Relaxed surfaces of CsSi (I41/acd)

Miller indices refer to the conventional cell with roughly a = 11.2 Å, c = 18.3 Å. A slab's termination, or an adsorbate's site, needn't be the most stable one. Unless it was free, the lattice is the bulk crystal's, which may come from another functional.

A (001) slab (32 Cs and 32 Si atoms), relaxed in r2SCAN+rVV10 with the first 36 atoms held:
64
Lattice="11.2818 0 0 0 11.2818 0 0 0 34.7491" pbc="T T F"
Cs 8.461 1.209 12.782
Cs 2.82 4.432 12.782
Cs 8.461 6.85 12.782
Cs 2.82 10.073 12.782
Si 0.637 1.792 14.23
Si 10.645 3.848 14.23
Si 5.004 7.433 14.23
Si 6.278 9.489 14.23
Cs 4.299 1.478 15.078
Cs 6.983 4.163 15.078
Cs 1.342 7.119 15.078
Cs 9.939 9.804 15.078
Si 10.254 2.183 15.927
Si 1.028 3.458 15.927
Si 6.669 7.824 15.927
Si 4.613 9.099 15.927
Cs 1.611 0 17.375
Cs 7.252 0 17.375
Cs 4.03 5.641 17.375
Cs 9.67 5.641 17.375
Si 4.613 2.183 18.822
Si 6.669 3.458 18.822
Si 1.028 7.824 18.822
Si 10.254 9.099 18.822
Cs 9.939 1.478 19.671
Cs 1.342 4.163 19.671
Cs 6.983 7.119 19.671
Cs 4.299 9.804 19.671
Si 6.278 1.792 20.519
Si 5.004 3.848 20.519
Si 10.645 7.433 20.519
Si 0.637 9.489 20.519
Cs 2.82 1.209 21.967
Cs 8.461 4.432 21.967
Cs 2.82 6.85 21.967
Cs 8.461 10.073 21.967
Cs 3.559 0.312 8.046
Cs 9.2 10.97 8.046
Cs 7.723 5.087 8.742
Cs 2.082 6.194 8.742
Si 4.514 3.37 9.535
Si 10.155 7.912 9.535
Si 6.415 1.855 9.587
Si 0.774 9.426 9.587
Cs 0.742 1.797 10.756
Cs 6.383 9.485 10.756
Si 4.64 1.587 11.189
Si 10.281 9.695 11.189
Si 6.084 3.489 11.363
Si 0.443 7.792 11.363
Si 10.839 2.152 23.386
Si 5.198 9.13 23.386
Si 1.001 4.054 23.56
Si 6.642 7.227 23.56
Cs 4.899 3.844 23.993
Cs 10.54 7.437 23.993
Si 1.127 2.271 25.214
Si 10.508 3.785 25.162
Si 4.867 7.496 25.162
Si 6.767 9.011 25.214
Cs 9.2 0.553 26.007
Cs 3.559 10.728 26.007
Cs 2.082 5.329 26.703
Cs 7.722 5.953 26.703

A (110) slab (32 Cs and 32 Si atoms), relaxed in r2SCAN+rVV10 with the first 30 atoms held:
64
Lattice="12.1653 0 0 -1.7029 12.0456 0 0 0 32.5268" pbc="T T F"
Si 6.116 2.246 13.092
Si 10.429 9.799 13.092
Cs 9.445 3.872 13.414
Cs 7.1 8.174 13.414
Si 5.789 4.457 13.993
Si 10.757 7.589 13.993
Cs 0.945 4.59 14.269
Cs 3.435 7.456 14.269
Si 4.244 2.679 14.545
Si 0.135 9.367 14.545
Cs 0.747 0.86 15.124
Cs 3.633 11.185 15.124
Si 6.479 2.664 15.446
Si 10.066 9.382 15.446
Cs 9.124 0 16.167
Cs 8.273 6.023 16.359
Si 10.918 3.359 17.08
Si 5.627 8.686 17.08
Cs 4.484 5.163 17.403
Cs -0.104 6.883 17.403
Si 0.987 3.344 17.981
Si 3.393 8.702 17.981
Cs 4.286 1.433 18.258
Cs 0.094 10.612 18.258
Si 11.608 1.566 18.534
Si 4.937 10.479 18.534
Cs 7.951 2.151 19.113
Cs 8.594 9.894 19.113
Si 11.28 3.776 19.435
Si 5.265 8.269 19.435
Cs 2.19 6.023 7.945
Si 0.53 2.829 9.201
Si 3.85 9.216 9.201
Cs 6.663 0.442 9.273
Cs 9.882 11.604 9.273
Si 10.381 2.835 9.904
Si 6.164 9.21 9.904
Cs 7.009 4.566 10.326
Cs 9.536 7.479 10.326
Si -0.287 4.602 10.61
Si 4.666 7.444 10.61
Cs 3.289 3.936 11.303
Cs 1.091 8.11 11.303
Si -0.029 2.38 11.518
Si 4.409 9.666 11.518
Cs 3.041 0 11.899
Cs 9.124 0 12.285
Cs 8.273 6.023 20.242
Cs 2.19 6.023 20.627
Si 5.26 3.643 21.009
Si -0.88 8.403 21.009
Cs 1.942 2.087 21.224
Cs 2.438 9.958 21.224
Si 5.518 1.421 21.916
Si -1.138 10.625 21.916
Cs 10.388 1.457 22.201
Cs 6.157 10.589 22.201
Si 7.016 3.188 22.623
Si 9.529 8.858 22.623
Si 4.701 3.193 23.326
Cs 10.734 5.581 23.254
Cs 5.812 6.464 23.254
Si -0.321 8.852 23.326
Cs 3.041 0 24.582

A (101) slab (32 Cs and 32 Si atoms), relaxed in r2SCAN+rVV10 with the first 36 atoms held:
64
Lattice="11.2818 0 0 -5.6409 10.7785 0 0 0 35.4913" pbc="T T F"
Si -1.792 6.259 12.724
Cs 4.163 5.167 12.881
Cs -4.163 10.485 12.997
Si 1.792 9.393 13.154
Si 9.099 0.265 13.709
Cs 5.641 1.804 13.969
Si 3.848 8.726 14.24
Si 2.183 2.733 15.224
Cs 1.209 6.35 15.342
Cs 6.85 6.35 15.342
Cs -1.478 9.08 15.284
Cs -1.478 3.62 15.4
Si 2.183 9.968 15.461
Si 3.848 3.974 16.445
Cs 0 0.118 16.715
Si 3.458 1.657 16.976
Si 1.792 3.307 17.531
Cs 7.119 2.215 17.688
Cs 4.163 7.533 17.803
Si -1.792 6.441 17.96
Si -3.458 8.092 18.515
Cs 0 9.631 18.776
Si 7.433 5.774 19.046
Si 3.458 10.559 20.031
Cs -1.209 3.398 20.149
Cs 4.432 3.398 20.149
Cs 1.478 6.128 20.091
Cs 1.478 0.668 20.207
Si -2.183 7.016 20.267
Si 7.433 1.022 21.252
Cs 5.641 7.944 21.522
Si 2.183 9.483 21.783
Si 9.489 0.355 22.338
Cs -1.478 10.041 22.495
Cs 7.119 4.581 22.61
Si 1.792 3.489 22.767
Cs 1.092 2.736 6.558
Si 3.897 1.775 8.45
Cs 5.866 4.804 8.979
Si 1.811 1.24 9.55
Si 2.582 3.534 9.496
Cs -1.697 9.206 9.948
Cs 7.388 1.494 10.509
Si -2.28 5.558 10.463
Cs 1.119 6.677 10.631
Cs 4.599 9.126 10.707
Si 3.706 1.933 10.859
Si 7.404 6.908 11.668
Cs -0.075 3.071 11.927
Si 7.766 4.625 12.301
Si 3.515 5.123 23.191
Cs 0.075 6.677 23.564
Si 3.878 2.84 23.823
Si -3.706 7.815 24.633
Cs 6.683 0.622 24.785
Cs -1.119 3.071 24.86
Si 2.28 4.19 25.028
Cs 3.894 8.254 24.983
Cs 1.697 0.542 25.543
Si -1.811 8.509 25.941
Si -2.582 6.215 25.995
Cs 5.416 4.944 26.512
Si -3.897 7.973 27.041
Cs -1.092 7.013 28.933

A (100) slab (32 Cs and 32 Si atoms), relaxed in r2SCAN+rVV10 with the first 24 atoms held:
64
Lattice="11.2818 0 0 0 18.3691 0 0 0 27.6618" pbc="T T F"
Si 3.458 3.145 12.038
Si 7.824 6.04 12.038
Si 2.183 12.329 12.038
Si 9.099 15.225 12.038
Cs 7.119 2.296 12.353
Cs 4.163 6.888 12.353
Cs 9.804 11.481 12.353
Cs 1.478 16.073 12.353
Cs 0 4.592 12.622
Cs 5.641 13.777 12.622
Cs 4.432 0 13.831
Cs 10.073 0 13.831
Cs 1.209 9.185 13.831
Cs 6.85 9.185 13.831
Cs 5.641 4.592 15.04
Cs 0 13.777 15.04
Cs 1.478 2.296 15.309
Cs 9.804 6.888 15.309
Cs 4.163 11.481 15.309
Cs 7.119 16.073 15.309
Si 9.099 3.145 15.623
Si 2.183 6.04 15.623
Si 7.824 12.329 15.623
Si 3.458 15.225 15.623
Cs 0.093 0.992 8.624
Cs 4.305 9.047 8.594
Cs 9.946 9.323 8.594
Cs 5.734 17.377 8.624
Cs 5.709 4.388 9.355
Cs 0.068 13.981 9.355
Cs 1.127 6.583 9.504
Cs 6.768 11.786 9.504
Si 8.961 6.078 9.911
Si 3.32 12.291 9.911
Si 2.214 3.307 10.017
Si 7.855 15.062 10.017
Si 3.682 1.43 10.342
Si 9.323 16.939 10.342
Si 7.344 7.798 10.424
Si 1.703 10.571 10.424
Si 9.458 7.723 11.62
Si 3.817 10.646 11.62
Si 1.685 1.604 11.675
Si 7.326 16.765 11.675
Si 7.465 1.461 16.042
Si 3.956 7.58 15.987
Si 9.597 10.789 15.987
Si 1.824 16.908 16.042
Si 9.579 1.387 17.238
Si 3.938 16.983 17.238
Si 1.958 7.755 17.32
Si 7.599 10.614 17.32
Si 3.427 5.877 17.645
Si 9.068 12.492 17.645
Si 7.962 3.107 17.751
Si 2.321 15.262 17.751
Cs 4.514 2.602 18.158
Cs 10.155 15.767 18.158
Cs 11.214 4.796 18.306
Cs 5.573 13.573 18.306
Cs 5.548 8.193 19.038
Cs 11.189 10.176 19.038
Cs 1.336 0.138 19.067
Cs 6.977 18.231 19.067

A (112) slab (32 Cs and 32 Si atoms), relaxed in r2SCAN+rVV10 with the first 20 atoms held:
64
Lattice="12.1653 0 0 0 15.9549 0 0 0 28.4256" pbc="T T F"
Cs 2.72 1.139 12.062
Cs 8.803 14.816 12.062
Si 6.377 1.718 12.647
Si 0.294 14.237 12.647
Cs 11.22 1.994 12.78
Cs 5.138 13.961 12.78
Cs 7.681 5.128 13.353
Cs 1.599 10.827 13.353
Cs 3.893 4.085 14.213
Cs 3.893 7.882 14.213
Cs 9.975 8.073 14.213
Cs 9.975 11.87 14.213
Cs 0.104 5.128 15.073
Cs 6.187 10.827 15.073
Cs 8.731 1.994 15.646
Cs 2.648 13.961 15.646
Si 1.409 1.718 15.779
Si 7.491 14.237 15.779
Cs 5.066 1.139 16.364
Cs 11.148 14.816 16.364
Cs 3.07 2.829 8.688
Cs 9.155 13.132 8.687
Cs 11.026 2.836 9.098
Cs 4.944 13.115 9.098
Cs 8.123 5.896 9.495
Cs 2.039 10.059 9.494
Si 0.433 6.211 9.649
Si 6.515 9.741 9.651
Cs 4.16 6.762 10.273
Cs 10.243 9.192 10.273
Si 6.063 0.865 10.394
Si 12.145 15.089 10.394
Si 7.966 2.264 10.916
Si 5.775 3.228 10.863
Si 11.857 12.726 10.864
Si 1.883 13.691 10.916
Si 1.203 4.759 11.438
Si 7.285 11.194 11.439
Si 11.159 5.705 11.543
Si 5.076 10.248 11.544
Si 0.903 7.132 11.849
Si 6.986 8.822 11.851
Si 6.883 7.133 16.575
Si 0.8 8.823 16.576
Si 8.792 5.707 16.882
Si 2.709 10.249 16.882
Si 6.583 4.761 16.987
Si 0.5 11.196 16.987
Si 11.985 2.264 17.51
Si 5.903 13.691 17.51
Si 2.011 3.229 17.562
Si 8.093 12.727 17.562
Si 1.723 0.866 18.031
Si 7.805 15.09 18.031
Cs 3.625 6.763 18.152
Cs 9.708 9.193 18.153
Si 7.353 6.214 18.775
Si 1.27 9.744 18.776
Cs 11.829 5.896 18.931
Cs 5.746 10.059 18.931
Cs 8.924 2.839 19.328
Cs 2.842 13.119 19.328
Cs 4.713 2.823 19.738
Cs 10.798 13.126 19.737

A (112) slab (48 Cs and 48 Si atoms), relaxed in r2SCAN+rVV10 with the first 40 atoms held:
96
Lattice="12.1653 0 0 0 15.9549 0 0 0 34.4484" pbc="T T F"
Cs 7.681 5.128 13.353
Cs 1.599 10.827 13.353
Cs 3.893 4.085 14.213
Cs 3.893 7.882 14.213
Cs 9.975 8.073 14.213
Cs 9.975 11.87 14.213
Cs 0.104 5.128 15.073
Cs 6.187 10.827 15.073
Cs 8.731 1.994 15.646
Cs 2.648 13.961 15.646
Si 1.409 1.718 15.779
Si 7.491 14.237 15.779
Cs 5.066 1.139 16.364
Cs 11.148 14.816 16.364
Si 6.901 7.161 16.459
Si 0.818 8.794 16.459
Si 6.538 4.806 16.876
Si 8.772 5.707 16.892
Si 2.69 10.248 16.892
Si 0.455 11.149 16.876
Si 12.03 2.271 17.557
Si 2.099 3.172 17.572
Si 8.182 12.783 17.572
Si 5.947 13.684 17.557
Si 1.736 0.817 17.989
Si 7.819 15.138 17.989
Cs 3.571 6.838 18.084
Cs 9.654 9.117 18.084
Si 7.228 6.259 18.669
Si 1.146 9.695 18.669
Cs 12.072 5.983 18.802
Cs 5.989 9.972 18.802
Cs 8.533 2.849 19.375
Cs 2.45 13.106 19.375
Cs 4.744 0.096 20.236
Cs 4.744 3.893 20.236
Cs 10.827 12.062 20.236
Cs 10.827 15.859 20.236
Cs 0.956 2.849 21.096
Cs 7.038 13.106 21.096
Cs 2.999 2.635 8.802
Cs 9.082 13.32 8.802
Cs 10.996 2.841 9.155
Cs 4.914 13.114 9.155
Cs 8.108 5.898 9.52
Cs 2.025 10.057 9.52
Si 0.415 6.194 9.667
Si 6.497 9.761 9.667
Cs 4.144 6.742 10.267
Cs 10.226 9.213 10.267
Si 6.095 0.837 10.433
Si 0.012 15.117 10.433
Si 5.763 3.2 10.882
Si 11.845 12.755 10.882
Si 7.961 2.265 11.011
Si 1.878 13.69 11.011
Si 1.193 4.746 11.455
Si 7.276 11.209 11.455
Si 11.15 5.698 11.57
Si 5.068 10.257 11.57
Si 0.898 7.121 11.862
Si 6.98 8.834 11.862
Cs 2.753 0.997 12.206
Cs 8.835 14.958 12.206
Si 6.322 1.702 12.688
Si 0.24 14.253 12.688
Cs 11.295 1.976 12.849
Cs 5.212 13.979 12.849
Cs 9.508 6.001 21.6
Cs 3.425 9.954 21.6
Si 2.315 6.276 21.76
Si 8.397 9.679 21.76
Cs 5.884 6.981 22.242
Cs 11.967 8.974 22.242
Si 7.739 0.856 22.586
Si 1.657 15.099 22.586
Si 9.652 2.279 22.879
Si 3.569 13.676 22.879
Si 7.444 3.231 22.993
Si 1.361 12.724 22.993
Si 0.676 5.712 23.438
Si 6.759 10.243 23.438
Si 2.874 4.778 23.566
Si 8.957 11.177 23.566
Si 2.542 7.14 24.015
Si 8.625 8.815 24.015
Cs 4.494 1.236 24.181
Cs 10.576 14.719 24.181
Si 8.223 1.783 24.781
Si 2.14 14.172 24.781
Cs 0.529 2.079 24.928
Cs 6.612 13.875 24.928
Cs 9.806 5.137 25.293
Cs 3.723 10.818 25.293
Cs 5.638 5.343 25.646
Cs 11.721 10.612 25.646
